Relaxed structures: Fm-3m Cu(111) on P-3m1 MgCl2(0001)

9 cells of Cu(111) on 4 of MgCl2(0001), with [01-1] along [11-20]; the film is strained by −4.5% and −4.5% in the plane and +2.7% along its normal. The learned potential PET-MAD placed the film on the substrate, for up to three pairs of terminations. DFT then relaxed up to 6 Å on each side of the interface, with the rest of the substrate held and the rest of the film rigid, and the same atoms of each slab alone.

The interface (Cl32Cu54Mg16), relaxed in r2SCAN+rVV10:
102
Lattice="7.2295 0 0 -3.6148 6.261 0 0 0 48" pbc="T T F"
Cl 1.804 1.04 7.101
Cl 5.419 1.04 7.101
Cl -0.004 4.17 7.101
Cl 3.611 4.17 7.101
Mg 1.801 3.126 8.479
Mg 5.416 3.126 8.479
Mg -0.007 6.256 8.479
Mg 3.608 6.256 8.479
Cl -0.005 2.082 9.844
Cl 3.61 2.082 9.844
Cl -1.812 5.213 9.844
Cl 1.802 5.213 9.844
Cl 1.807 1.044 12.937
Cl 5.422 1.044 12.937
Cl 0 4.174 12.937
Cl 3.615 4.174 12.937
Mg 0 0 14.303
Mg 3.615 0 14.303
Mg -1.807 3.13 14.303
Mg 1.807 3.13 14.303
Cl 0 2.087 15.669
Cl 3.615 2.087 15.669
Cl -1.807 5.218 15.669
Cl 1.807 5.218 15.669
Cl 1.807 1.044 18.782
Cl 5.422 1.044 18.782
Cl 0 4.174 18.782
Cl 3.615 4.174 18.782
Mg 0 0 20.148
Mg 3.615 0 20.148
Mg -1.807 3.13 20.148
Mg 1.807 3.13 20.148
Cl 0 2.087 21.514
Cl 3.615 2.087 21.514
Cl -1.807 5.218 21.514
Cl 1.807 5.218 21.514
Cl 1.814 1.042 24.503
Cl 5.43 1.042 24.502
Cl 0.007 4.174 24.501
Cl 3.621 4.175 24.501
Mg 0.007 -0.001 25.87
Mg 3.622 -0.001 25.87
Mg -1.801 3.13 25.866
Mg 1.814 3.13 25.87
Cl 0.005 2.089 27.234
Cl 3.623 2.088 27.233
Cl -1.8 5.215 27.235
Cl 1.814 5.217 27.235
Cu 0.756 0.55 30.5
Cu 3.166 0.55 30.497
Cu 5.576 0.55 30.5
Cu -0.449 2.636 30.48
Cu 1.961 2.636 30.499
Cu 4.37 2.636 30.484
Cu -1.654 4.724 30.476
Cu 0.756 4.724 30.491
Cu 3.166 4.723 30.498
Cu -0.452 1.248 32.601
Cu 1.958 1.248 32.603
Cu 4.368 1.248 32.601
Cu -1.657 3.335 32.59
Cu 0.752 3.334 32.598
Cu 3.163 3.334 32.601
Cu -2.861 5.421 32.6
Cu -0.453 5.421 32.597
Cu 1.958 5.421 32.605
Cu 0.753 1.944 34.712
Cu 3.163 1.944 34.713
Cu 5.573 1.944 34.711
Cu -0.452 4.03 34.709
Cu 1.958 4.03 34.713
Cu 4.368 4.03 34.711
Cu -1.657 6.117 34.712
Cu 0.753 6.118 34.713
Cu 3.163 6.118 34.714
Cu 0.769 0.543 36.829
Cu 3.179 0.543 36.829
Cu 5.588 0.543 36.829
Cu -0.436 2.63 36.829
Cu 1.974 2.63 36.829
Cu 4.383 2.63 36.829
Cu -1.641 4.717 36.829
Cu 0.769 4.717 36.829
Cu 3.179 4.717 36.829
Cu -0.432 1.231 38.919
Cu 1.978 1.231 38.919
Cu 4.388 1.231 38.919
Cu -1.637 3.317 38.919
Cu 0.773 3.317 38.919
Cu 3.183 3.317 38.919
Cu -2.842 5.404 38.919
Cu -0.432 5.404 38.919
Cu 1.978 5.404 38.919
Cu 0.773 1.927 41.016
Cu 3.183 1.927 41.016
Cu 5.593 1.927 41.016
Cu -0.432 4.014 41.016
Cu 1.978 4.014 41.016
Cu 4.388 4.014 41.016
Cu -1.637 6.101 41.016
Cu 0.773 6.101 41.016
Cu 3.183 6.101 41.016

The strained slab of Fm-3m Cu(111) alone (Cu54), relaxed in r2SCAN+rVV10:
54
Lattice="7.2295 0 0 -3.6148 6.261 0 0 0 24" pbc="T T F"
Cu 0.751 0.555 6.699
Cu 3.161 0.555 6.699
Cu 5.571 0.555 6.699
Cu -0.454 2.643 6.699
Cu 1.956 2.643 6.699
Cu 4.366 2.643 6.699
Cu -1.659 4.729 6.699
Cu 0.751 4.729 6.699
Cu 3.161 4.729 6.699
Cu -0.457 1.254 8.811
Cu 1.953 1.254 8.811
Cu 4.363 1.254 8.811
Cu -1.662 3.341 8.811
Cu 0.748 3.341 8.811
Cu 3.158 3.341 8.811
Cu -2.867 5.428 8.811
Cu -0.457 5.428 8.811
Cu 1.953 5.428 8.811
Cu 0.746 1.951 10.927
Cu 3.156 1.951 10.927
Cu 5.566 1.951 10.927
Cu -0.459 4.038 10.927
Cu 1.951 4.038 10.927
Cu 4.361 4.038 10.927
Cu -1.664 6.125 10.927
Cu 0.746 6.125 10.927
Cu 3.156 6.125 10.927
Cu 0.756 0.556 13.043
Cu 3.166 0.556 13.043
Cu 5.575 0.556 13.043
Cu -0.449 2.643 13.043
Cu 1.961 2.643 13.043
Cu 4.37 2.643 13.043
Cu -1.654 4.73 13.043
Cu 0.756 4.73 13.043
Cu 3.166 4.73 13.043
Cu -0.445 1.243 15.132
Cu 1.965 1.243 15.132
Cu 4.375 1.243 15.132
Cu -1.65 3.33 15.132
Cu 0.76 3.33 15.132
Cu 3.17 3.33 15.132
Cu -2.855 5.417 15.132
Cu -0.445 5.417 15.132
Cu 1.965 5.417 15.132
Cu 0.76 1.939 17.229
Cu 3.17 1.939 17.229
Cu 5.58 1.939 17.229
Cu -0.445 4.027 17.229
Cu 1.965 4.027 17.229
Cu 4.375 4.027 17.229
Cu -1.65 6.114 17.229
Cu 0.76 6.114 17.229
Cu 3.17 6.114 17.229
